Relaxed structures: P-3m1 MgBr2(0001) on I41/amd TiO2(101)

6 cells of MgBr2(0001) on 4 of TiO2(101), with [11-20] along [010]; the film is strained by +3.1% and −1.0% in the plane and −0.1% along its normal. The learned potential PET-MAD placed the film on the substrate, for up to three pairs of terminations. DFT then relaxed up to 6 Å on each side of the interface, with the rest of the substrate held and the rest of the film rigid, and the same atoms of each slab alone.

The interface (36 Br, 18 Mg, 96 O and 48 Ti atoms), relaxed in r2SCAN+rVV10:
198
Lattice="3.7853 0 0 0 20.4832 0 0 0 51.2" pbc="T T F"
O 3.781 0.949 6.598
O 1.888 6.07 6.598
O 3.781 11.191 6.598
O 1.888 16.312 6.598
O 1.89 3.062 7.231
O 3.783 8.183 7.231
O 1.89 13.304 7.231
O 3.783 18.425 7.231
Ti 3.782 2.561 7.452
Ti 1.889 7.681 7.452
Ti 3.782 12.802 7.452
Ti 1.889 17.923 7.452
O 3.782 4.516 8.002
Ti 1.884 4.893 8.02
O 1.89 9.637 8.002
Ti 3.777 10.013 8.02
O 3.782 14.757 8.002
Ti 1.884 15.134 8.02
O 1.89 19.878 8.002
Ti 3.777 20.255 8.02
O 3.784 1.625 8.961
O 1.891 6.746 8.961
O 3.784 11.867 8.961
O 1.891 16.988 8.961
O 1.891 4.502 10.059
O 3.784 9.622 10.059
O 1.891 14.743 10.059
O 3.784 19.864 10.059
Ti 0.004 1.138 10.856
Ti 1.897 6.258 10.856
Ti 0.004 11.379 10.856
Ti 1.897 16.5 10.856
O 1.893 1.54 10.982
O 0 6.661 10.982
O 1.893 11.782 10.982
O 0 16.902 10.982
O 0 3.019 11.538
O 1.893 8.14 11.538
O 0 13.26 11.538
O 1.893 18.381 11.538
Ti 1.893 3.386 11.684
Ti 0 8.506 11.684
Ti 1.893 13.627 11.684
Ti 0 18.748 11.684
O 0 0.109 12.417
O 1.893 5.229 12.417
O 0 10.35 12.417
O 1.893 15.471 12.417
O 1.893 3.053 13.588
O 0 8.174 13.588
O 1.893 13.295 13.588
O 0 18.415 13.588
Ti 1.893 4.897 14.322
Ti 0 10.018 14.322
Ti 1.893 15.138 14.322
Ti 0 20.259 14.322
O 1.893 0.143 14.467
O 0 5.264 14.467
O 1.893 10.385 14.467
O 0 15.505 14.467
O 0 1.62 15.055
O 1.893 6.74 15.055
O 0 11.861 15.055
O 1.893 16.982 15.055
Ti 1.893 1.986 15.201
Ti 0 7.107 15.201
Ti 1.893 12.228 15.201
Ti 0 17.349 15.201
O 1.893 3.83 15.934
O 0 8.951 15.934
O 1.893 14.072 15.934
O 0 19.193 15.934
O 1.893 1.654 17.105
O 0 6.775 17.105
O 1.893 11.896 17.105
O 0 17.016 17.105
Ti 1.893 3.498 17.839
Ti 0 8.619 17.839
Ti 1.893 13.739 17.839
Ti 0 18.86 17.839
O 0 3.865 17.985
O 1.893 8.985 17.985
O 0 14.106 17.985
O 1.893 19.227 17.985
O 0 0.221 18.572
O 1.893 5.341 18.572
O 0 10.462 18.572
O 1.893 15.583 18.572
Ti 1.893 0.588 18.718
Ti 0 5.708 18.718
Ti 1.893 10.829 18.718
Ti 0 15.95 18.718
O 1.893 2.431 19.451
O 0 7.552 19.451
O 1.893 12.673 19.451
O 0 17.794 19.451
O 1.893 0.255 20.623
O 0 5.376 20.623
O 1.893 10.497 20.623
O 0 15.617 20.623
Ti 1.893 2.099 21.356
Ti 0 7.219 21.356
Ti 1.893 12.34 21.356
Ti 0 17.461 21.356
O 3.785 2.453 21.479
O 1.892 7.576 21.483
O 3.785 12.696 21.483
O 1.892 17.814 21.482
O 1.892 3.935 22.064
O 0 9.057 22.071
O 1.892 14.179 22.067
O 3.785 19.3 22.057
Ti 3.784 4.34 22.185
Ti 1.892 9.465 22.195
Ti 3.783 14.586 22.187
Ti 1.889 19.704 22.18
O 1.891 0.984 22.98
O 3.785 6.101 22.975
O 1.892 11.223 22.984
O 3.784 16.342 22.983
O 0 3.853 24.081
O 1.892 8.978 24.095
O 3.785 14.095 24.086
O 1.893 19.222 24.066
Ti 1.893 0.619 25
O 0 0.998 25.041
Ti 0 5.75 24.989
O 1.893 6.119 25.017
Ti 1.892 10.845 25.01
O 3.785 11.221 25.047
Ti 3.784 15.964 25.009
O 1.892 16.334 25.046
Ti 0 2.958 25.619
Ti 1.893 8.059 25.627
Ti 3.785 13.178 25.61
Ti 1.892 18.299 25.582
O 1.892 2.438 25.82
O 0 7.557 25.807
O 1.892 12.668 25.805
O 3.785 17.795 25.773
O 0 4.587 26.425
O 3.784 14.79 26.447
O 1.892 19.907 26.417
O 1.892 9.676 26.45
Br 1.89 6.872 28.906
Br 3.781 10.386 29.036
Br 3.781 3.323 29.229
Br 1.889 13.747 29.162
Br 3.782 17.175 29.23
Br 1.889 0.058 29.384
Mg 3.782 5.734 30.442
Mg 1.888 9.207 30.456
Mg 3.782 12.582 30.632
Mg 1.89 15.981 30.681
Mg 1.888 2.304 30.813
Mg 3.781 19.404 30.826
Br 3.78 8.016 31.906
Br 1.889 4.712 32.035
Br 1.889 11.397 32.081
Br 3.783 14.822 32.157
Br 3.781 1.218 32.328
Br 1.889 18.206 32.255
Br 1.889 0.002 35.41
Br 3.781 3.416 35.41
Br 1.889 6.83 35.41
Br 3.781 10.244 35.41
Br 1.889 13.658 35.41
Br 3.781 17.072 35.41
Mg 1.89 2.281 36.897
Mg 3.783 5.694 36.897
Mg 1.89 9.108 36.897
Mg 3.783 12.522 36.897
Mg 1.89 15.936 36.897
Mg 3.783 19.35 36.897
Br 3.783 1.143 38.383
Br 1.89 4.557 38.383
Br 3.783 7.971 38.383
Br 1.89 11.385 38.383
Br 3.783 14.799 38.383
Br 1.89 18.212 38.383
Br 0.001 3.362 41.624
Br 1.893 6.775 41.624
Br 0.001 10.189 41.624
Br 1.893 13.603 41.624
Br 0.001 17.017 41.624
Br 1.893 20.431 41.624
Mg 1.892 2.222 43.107
Mg 3.784 5.636 43.107
Mg 1.892 9.05 43.107
Mg 3.784 12.464 43.107
Mg 1.892 15.877 43.107
Mg 3.784 19.291 43.107
Br 0.002 1.083 44.601
Br 1.894 4.497 44.601
Br 0.002 7.911 44.601
Br 1.894 11.325 44.601
Br 0.002 14.739 44.601
Br 1.894 18.152 44.601

The strained slab of P-3m1 MgBr2(0001) alone (36 Br and 18 Mg atoms), relaxed in r2SCAN+rVV10:
54
Lattice="3.7853 0 0 0 20.4832 0 0 0 28.8" pbc="T T F"
Br 1.889 0.083 6.692
Br 3.782 3.498 6.693
Br 1.889 6.912 6.692
Br 3.782 10.326 6.692
Br 1.889 13.74 6.693
Br 3.783 17.153 6.693
Mg 1.888 2.359 8.184
Mg 3.78 5.774 8.183
Mg 1.888 9.188 8.184
Mg 3.78 12.601 8.184
Mg 1.889 16.015 8.185
Mg 3.78 19.428 8.184
Br 3.782 1.215 9.667
Br 1.889 4.63 9.667
Br 3.782 8.044 9.667
Br 1.89 11.458 9.668
Br 3.784 14.871 9.668
Br 1.89 18.285 9.668
Br 3.78 3.411 12.917
Br 1.888 6.825 12.917
Br 3.78 10.239 12.917
Br 1.888 13.653 12.917
Br 3.78 17.067 12.917
Br 1.888 20.481 12.917
Mg 1.889 2.276 14.404
Mg 3.782 5.69 14.404
Mg 1.889 9.104 14.404
Mg 3.782 12.518 14.404
Mg 1.889 15.931 14.404
Mg 3.782 19.345 14.404
Br 3.782 1.138 15.89
Br 1.889 4.552 15.89
Br 3.782 7.966 15.89
Br 1.889 11.38 15.89
Br 3.782 14.794 15.89
Br 1.889 18.208 15.89
Br 0 3.357 19.131
Br 1.892 6.771 19.131
Br 0 10.184 19.131
Br 1.892 13.598 19.131
Br 0 17.012 19.131
Br 1.892 20.426 19.131
Mg 1.891 2.217 20.614
Mg 3.784 5.631 20.614
Mg 1.891 9.045 20.614
Mg 3.784 12.459 20.614
Mg 1.891 15.873 20.614
Mg 3.784 19.287 20.614
Br 0.001 1.078 22.108
Br 1.893 4.492 22.108
Br 0.001 7.906 22.108
Br 1.893 11.32 22.108
Br 0.001 14.734 22.108
Br 1.893 18.148 22.108
